Relaxed structures from a DFT study of a free-standing (100) film of 8 cation layers cut from tetragonal (P42/nmc) Hf0.5Zr0.5O2; indexed on a 3.6 × 3.6 × 5.2 Å cell, Hf and Zr in alternate planes, 1×2 cell, bare

They can include metastable forms, forms that only their symmetry keeps from distorting, and reference structures, such as a clean host or a free molecule. Many lattices were held, and may come from another functional. Learned potentials proposed many of the starting structures, and made any amorphous part.

A film (16 Hf, 64 O and 16 Zr atoms), relaxed in r2SCAN+rVV10:
96
Lattice="5.1805 0 0 0 14.3203 0 0 0 27" pbc="T T F"
O 0.28 1.766 6.976
O 2.715 1.777 7.037
O 0.299 5.401 6.983
O 2.722 5.392 7.048
O 0.28 8.927 6.976
O 2.715 8.937 7.037
O 0.299 12.561 6.983
O 2.722 12.552 7.048
Hf 1.428 0.015 7.377
Zr 1.429 3.571 7.351
Hf 1.428 7.175 7.377
Zr 1.429 10.731 7.351
Hf 4.073 1.786 8.532
Zr 4.084 5.382 8.527
Hf 4.073 8.946 8.532
Zr 4.084 12.542 8.527
O 0.04 0.022 8.826
O 0.011 3.566 8.771
O 0.04 7.182 8.826
O 0.011 10.726 8.771
O 2.711 0.023 8.926
O 2.688 3.563 8.926
O 2.711 7.183 8.926
O 2.688 10.724 8.926
O 3.711 1.817 10.665
O 3.679 5.352 10.672
O 3.711 8.977 10.665
O 3.679 12.512 10.672
O 1.204 1.811 10.815
O 1.164 5.352 10.783
O 1.204 8.971 10.815
O 1.164 12.512 10.783
Hf 2.225 3.591 11.002
Zr 2.196 7.151 10.998
Hf 2.225 10.751 11.002
Zr 2.196 14.311 10.998
Zr 4.916 1.802 12.324
Hf 4.89 5.362 12.316
Zr 4.916 8.962 12.324
Hf 4.89 12.522 12.316
O 0.736 7.143 12.514
O 0.736 14.303 12.514
O 0.784 3.602 12.551
O 3.448 3.599 12.615
O 3.412 7.144 12.622
O 0.784 10.762 12.551
O 3.448 10.759 12.615
O 3.412 14.305 12.622
O 1.808 1.772 14.449
O 4.324 1.775 14.385
O 4.36 5.391 14.378
O 1.808 8.932 14.449
O 4.324 8.935 14.385
O 4.36 12.551 14.378
O 1.856 5.39 14.485
O 1.856 12.55 14.485
Hf 2.882 0.012 14.684
Zr 2.856 3.571 14.676
Hf 2.882 7.172 14.684
Zr 2.856 10.732 14.676
Hf 0.367 1.782 15.998
Zr 0.395 5.382 16.002
Hf 0.367 8.942 15.998
Zr 0.395 12.542 16.002
O 1.427 0.022 16.217
O 1.387 3.563 16.185
O 1.427 7.182 16.217
O 1.387 10.723 16.185
O 4.093 0.023 16.329
O 4.061 3.558 16.335
O 4.093 7.183 16.329
O 4.061 10.718 16.335
O 5.083 1.812 18.074
O 5.06 5.352 18.073
O 5.083 8.972 18.074
O 5.06 12.512 18.074
O 2.58 1.809 18.229
O 2.551 5.353 18.174
O 2.58 8.969 18.229
O 2.551 12.513 18.174
Hf 3.699 3.589 18.468
Zr 3.687 7.154 18.472
Hf 3.699 10.749 18.468
Zr 3.687 14.314 18.472
Zr 1.162 1.805 19.65
Hf 1.163 5.361 19.623
Zr 1.162 8.965 19.65
Hf 1.163 12.521 19.623
O 2.312 3.609 20.024
O 5.056 3.598 19.963
O 2.292 7.134 20.017
O 5.049 7.144 19.951
O 2.312 10.769 20.024
O 5.056 10.758 19.963
O 2.292 14.294 20.017
O 5.049 14.304 19.951

A film (16 Hf, 64 O and 16 Zr atoms), relaxed in r2SCAN+rVV10:
96
Lattice="5.1805 0 0 0 14.3203 0 0 0 27.1" pbc="T T F"
O 0.238 1.749 7.023
O 0.256 5.383 7.029
O 0.238 8.909 7.023
O 0.256 12.543 7.029
O 2.673 1.759 7.083
O 2.679 5.375 7.095
O 2.673 8.919 7.083
O 2.679 12.535 7.095
Zr 1.387 3.554 7.399
Hf 1.388 7.157 7.424
Zr 1.387 10.714 7.399
Hf 1.388 14.317 7.424
Hf 4.033 1.768 8.576
Zr 4.044 5.364 8.573
Hf 4.033 8.928 8.576
Zr 4.044 12.524 8.573
O 5.151 3.548 8.818
O 5.151 10.709 8.818
O 5.18 0.004 8.871
O 5.18 7.164 8.871
O 2.673 0.005 8.974
O 2.65 3.546 8.973
O 2.673 7.165 8.974
O 2.65 10.706 8.973
O 3.684 1.798 10.712
O 3.654 5.334 10.719
O 3.684 8.958 10.712
O 3.654 12.494 10.719
O 1.142 5.334 10.83
O 1.142 12.495 10.83
O 1.18 1.792 10.861
O 1.18 8.953 10.861
Zr 2.176 7.134 11.05
Zr 2.176 14.294 11.05
Hf 2.203 3.573 11.053
Hf 2.203 10.733 11.053
Zr 4.895 1.784 12.367
Hf 4.871 5.344 12.36
Zr 4.895 8.945 12.367
Hf 4.872 12.504 12.36
O 0.765 3.583 12.597
O 0.718 7.126 12.562
O 0.765 10.744 12.597
O 0.718 14.286 12.562
O 3.432 3.581 12.664
O 3.397 7.126 12.671
O 3.432 10.741 12.664
O 3.397 14.286 12.671
O 4.328 1.756 14.435
O 4.362 5.371 14.428
O 4.328 8.917 14.435
O 4.362 12.532 14.428
O 1.814 1.754 14.502
O 1.861 5.371 14.536
O 1.814 8.914 14.502
O 1.861 12.531 14.536
Zr 2.865 3.553 14.732
Hf 2.889 7.153 14.739
Zr 2.865 10.713 14.732
Hf 2.889 14.313 14.739
Hf 0.377 1.764 16.045
Zr 0.404 5.363 16.049
Hf 0.377 8.924 16.045
Zr 0.404 12.524 16.049
O 1.4 3.545 16.238
O 1.4 10.705 16.238
O 1.438 0.003 16.268
O 1.438 7.163 16.268
O 4.107 0.004 16.38
O 4.077 3.539 16.387
O 4.107 7.164 16.38
O 4.077 10.699 16.387
O 5.113 1.792 18.126
O 5.089 5.333 18.125
O 5.113 8.952 18.126
O 5.089 12.493 18.125
O 2.582 5.334 18.227
O 2.582 12.494 18.227
O 2.611 1.789 18.282
O 2.611 8.949 18.282
Hf 3.729 3.57 18.523
Zr 3.719 7.134 18.527
Hf 3.729 10.73 18.523
Zr 3.719 14.294 18.527
Zr 1.195 1.784 19.701
Hf 1.194 5.341 19.675
Zr 1.195 8.944 19.701
Hf 1.194 12.501 19.675
O 5.09 3.579 20.015
O 5.085 7.124 20.004
O 5.09 10.739 20.015
O 5.085 14.284 20.004
O 2.345 3.589 20.077
O 2.327 7.114 20.071
O 2.345 10.749 20.077
O 2.327 14.274 20.071
